Relaxed surfaces of HfPd2Pt6 (P63/mcm)

Miller indices refer to the conventional cell with roughly a = 4.8 Å, c = 13.9 Å. A slab's termination, or an adsorbate's site, needn't be the most stable one. Unless it was free, the lattice is the bulk crystal's, which may come from another functional.

A (0001) slab (2 Hf, 4 Pd and 12 Pt atoms), relaxed in r2SCAN:
18
Lattice="4.8295 0 0 -2.4148 4.1825 0 0 0 26.4848" pbc="T T F"
Pt 1.599 0 7.512
Pt -0.8 1.385 7.512
Pt 1.615 2.797 7.512
Hf 0 0 9.755
Pd 2.415 1.394 9.806
Pd 0 2.788 9.806
Pt 1.596 0 12.06
Pt -0.798 1.382 12.06
Pt 1.617 2.801 12.06
Pt 3.234 0 14.425
Pt 0.798 1.382 14.425
Pt -1.617 2.801 14.425
Hf 0 0 16.73
Pd 2.415 1.394 16.679
Pd 0 2.788 16.679
Pt 3.23 0 18.973
Pt 0.8 1.385 18.973
Pt -1.615 2.797 18.973

A (0001) slab with H added as an adsorbate (1 H, 6 Hf, 12 Pd and 36 Pt atoms), relaxed in r2SCAN with the first 27 atoms held:
55
Lattice="0 8.365 0 -7.2443 4.1825 0 0 0 26.4848" pbc="T T F"
Pt -0.8 1.385 6.262
Pt -3.215 2.797 6.262
Pt -5.645 4.183 6.262
Pt -0.815 4.183 6.262
Pt -3.215 5.568 6.262
Pt -5.629 6.98 6.262
Pt -0.8 6.98 6.262
Pt -3.23 8.365 6.262
Pt -5.629 9.75 6.262
Hf 0 0 8.505
Hf -2.415 4.183 8.505
Hf -4.83 8.365 8.505
Pd -2.415 1.394 8.556
Pd -4.83 2.788 8.556
Pd 0 2.788 8.556
Pd -4.83 5.577 8.556
Pd 0 5.577 8.556
Pd -2.415 6.971 8.556
Pt -0.798 1.382 10.81
Pt -3.213 2.801 10.81
Pt -5.649 4.183 10.81
Pt -0.819 4.183 10.81
Pt -3.213 5.564 10.81
Pt -5.627 6.983 10.81
Pt -0.798 6.983 10.81
Pt -3.234 8.365 10.81
Pt -5.627 9.747 10.81
Pt -1.616 2.799 13.184
Pt -4.012 4.183 13.184
Pt -6.446 5.564 13.188
Pt -1.616 5.566 13.184
Pt -4.031 6.982 13.185
Pt -6.427 8.365 13.185
Pt -1.596 8.365 13.188
Pt -4.031 9.748 13.185
Pt -6.446 11.166 13.188
Pd -2.413 1.393 15.448
Pd -4.831 2.79 15.448
Pd 0 2.786 15.448
Pd -4.831 5.575 15.448
Pd 0 5.579 15.448
Pd -2.413 6.972 15.448
Hf 0 0 15.496
Hf -2.415 4.183 15.492
Hf -4.83 8.365 15.489
Pt -1.62 2.806 17.743
Pt -4.005 4.183 17.743
Pt -1.62 5.559 17.743
Pt -4.026 6.974 17.738
Pt -6.436 8.365 17.738
Pt -4.026 9.756 17.738
Pt -6.429 5.594 17.778
Pt -1.63 8.365 17.778
Pt -6.429 11.136 17.778
H 0 0 18.668

A (0001) slab with H added as an adsorbate (1 H, 6 Hf, 12 Pd and 36 Pt atoms), relaxed in r2SCAN with the first 27 atoms held:
55
Lattice="0 8.365 0 -7.2443 4.1825 0 0 0 26.4848" pbc="T T F"
Pt -0.8 1.385 6.262
Pt -3.215 2.797 6.262
Pt -5.645 4.183 6.262
Pt -0.815 4.183 6.262
Pt -3.215 5.568 6.262
Pt -5.629 6.98 6.262
Pt -0.8 6.98 6.262
Pt -3.23 8.365 6.262
Pt -5.629 9.75 6.262
Hf 0 0 8.505
Hf -2.415 4.183 8.505
Hf -4.83 8.365 8.505
Pd -2.415 1.394 8.556
Pd -4.83 2.788 8.556
Pd 0 2.788 8.556
Pd -4.83 5.577 8.556
Pd 0 5.577 8.556
Pd -2.415 6.971 8.556
Pt -0.798 1.382 10.81
Pt -3.213 2.801 10.81
Pt -5.649 4.183 10.81
Pt -0.819 4.183 10.81
Pt -3.213 5.564 10.81
Pt -5.627 6.983 10.81
Pt -0.798 6.983 10.81
Pt -3.234 8.365 10.81
Pt -5.627 9.747 10.81
Pt -1.618 2.797 13.191
Pt -4.012 4.181 13.182
Pt -6.447 5.567 13.182
Pt -1.617 5.566 13.182
Pt -4.029 6.982 13.182
Pt -6.426 8.364 13.182
Pt -1.598 8.368 13.191
Pt -4.028 9.748 13.191
Pt -6.445 11.165 13.182
Pd -0.003 2.789 15.447
Pd -4.83 5.577 15.436
Pd 0 5.577 15.436
Pd -2.413 6.973 15.447
Pd -4.828 11.151 15.447
Pd -2.415 1.394 15.478
Hf -7.241 4.185 15.483
Hf -2.419 4.184 15.483
Hf -4.829 8.361 15.483
Pt -4.021 4.195 17.737
Pt -6.431 5.568 17.737
Pt -1.614 5.563 17.739
Pt -4.037 6.968 17.737
Pt -6.426 8.368 17.739
Pt -6.449 11.164 17.739
Pt -1.571 2.839 17.789
Pt -1.586 8.306 17.789
Pt -4.088 9.768 17.789
H -2.415 1.394 18.514

A (0001) slab with OH added as an adsorbate (1 H, 6 Hf, 1 O, 12 Pd and 36 Pt atoms), relaxed in r2SCAN with the first 27 atoms held:
56
Lattice="0 8.365 0 -7.2443 4.1825 0 0 0 26.4848" pbc="T T F"
Pt -0.8 1.385 6.262
Pt -3.215 2.797 6.262
Pt -5.645 4.183 6.262
Pt -0.815 4.183 6.262
Pt -3.215 5.568 6.262
Pt -5.629 6.98 6.262
Pt -0.8 6.98 6.262
Pt -3.23 8.365 6.262
Pt -5.629 9.75 6.262
Hf 0 0 8.505
Hf -2.415 4.183 8.505
Hf -4.83 8.365 8.505
Pd -2.415 1.394 8.556
Pd -4.83 2.788 8.556
Pd 0 2.788 8.556
Pd -4.83 5.577 8.556
Pd 0 5.577 8.556
Pd -2.415 6.971 8.556
Pt -0.798 1.382 10.81
Pt -3.213 2.801 10.81
Pt -5.649 4.183 10.81
Pt -0.819 4.183 10.81
Pt -3.213 5.564 10.81
Pt -5.627 6.983 10.81
Pt -0.798 6.983 10.81
Pt -3.234 8.365 10.81
Pt -5.627 9.747 10.81
Pt -1.619 2.805 13.178
Pt -4.016 4.182 13.187
Pt -6.448 5.564 13.177
Pt -1.614 5.569 13.187
Pt -4.037 6.992 13.181
Pt -6.43 8.377 13.191
Pt -1.594 8.366 13.177
Pt -4.04 9.757 13.191
Pt -6.443 11.16 13.202
Pd -4.82 5.573 15.436
Pd -7.234 6.971 15.426
Pd -2.416 6.96 15.436
Pd -2.42 9.75 15.426
Hf -0.002 0.003 15.489
Pd -4.819 2.824 15.495
Hf -2.408 4.171 15.483
Pd -0.036 5.585 15.495
Hf -4.829 8.364 15.487
Pt -1.576 2.73 17.704
Pt -6.438 5.56 17.735
Pt -4.046 7.008 17.694
Pt -6.419 8.347 17.743
Pt -1.596 8.355 17.735
Pt -4.019 9.733 17.743
Pt -6.435 11.146 17.742
Pt -4.01 4.149 17.779
Pt -1.588 5.548 17.779
O -2.885 4.997 19.465
H -2.455 4.251 19.907

A (0001) slab with OH added as an adsorbate (1 H, 6 Hf, 1 O, 12 Pd and 36 Pt atoms), relaxed in r2SCAN with the first 27 atoms held:
56
Lattice="0 8.365 0 -7.2443 4.1825 0 0 0 26.4848" pbc="T T F"
Pt -0.8 1.385 6.262
Pt -3.215 2.797 6.262
Pt -5.645 4.183 6.262
Pt -0.815 4.183 6.262
Pt -3.215 5.568 6.262
Pt -5.629 6.98 6.262
Pt -0.8 6.98 6.262
Pt -3.23 8.365 6.262
Pt -5.629 9.75 6.262
Hf 0 0 8.505
Hf -2.415 4.183 8.505
Hf -4.83 8.365 8.505
Pd -2.415 1.394 8.556
Pd -4.83 2.788 8.556
Pd 0 2.788 8.556
Pd -4.83 5.577 8.556
Pd 0 5.577 8.556
Pd -2.415 6.971 8.556
Pt -0.798 1.382 10.81
Pt -3.213 2.801 10.81
Pt -5.649 4.183 10.81
Pt -0.819 4.183 10.81
Pt -3.213 5.564 10.81
Pt -5.627 6.983 10.81
Pt -0.798 6.983 10.81
Pt -3.234 8.365 10.81
Pt -5.627 9.747 10.81
Pt -1.615 2.802 13.181
Pt -4.016 4.185 13.191
Pt -6.443 5.567 13.189
Pt -1.616 5.562 13.181
Pt -4.036 6.979 13.193
Pt -6.425 8.363 13.18
Pt -1.594 8.365 13.178
Pt -4.034 9.744 13.186
Pt -6.446 11.166 13.181
Pd -2.406 1.397 15.435
Pd -7.229 6.964 15.444
Pd -2.409 6.973 15.432
Pd -7.225 9.762 15.432
Pd -4.804 2.805 15.45
Hf -7.235 4.182 15.491
Hf -2.39 4.181 15.5
Pd -4.798 5.542 15.486
Hf -4.819 8.367 15.493
Pt -1.603 2.798 17.73
Pt -6.459 5.587 17.738
Pt -1.595 5.596 17.72
Pt -4.03 6.996 17.739
Pt -6.437 8.372 17.74
Pt -1.606 8.371 17.736
Pt -4.036 9.739 17.718
Pt -6.458 11.154 17.731
Pt -4.05 4.201 17.794
O -3.564 3.834 19.705
H -3.04 4.578 20.028
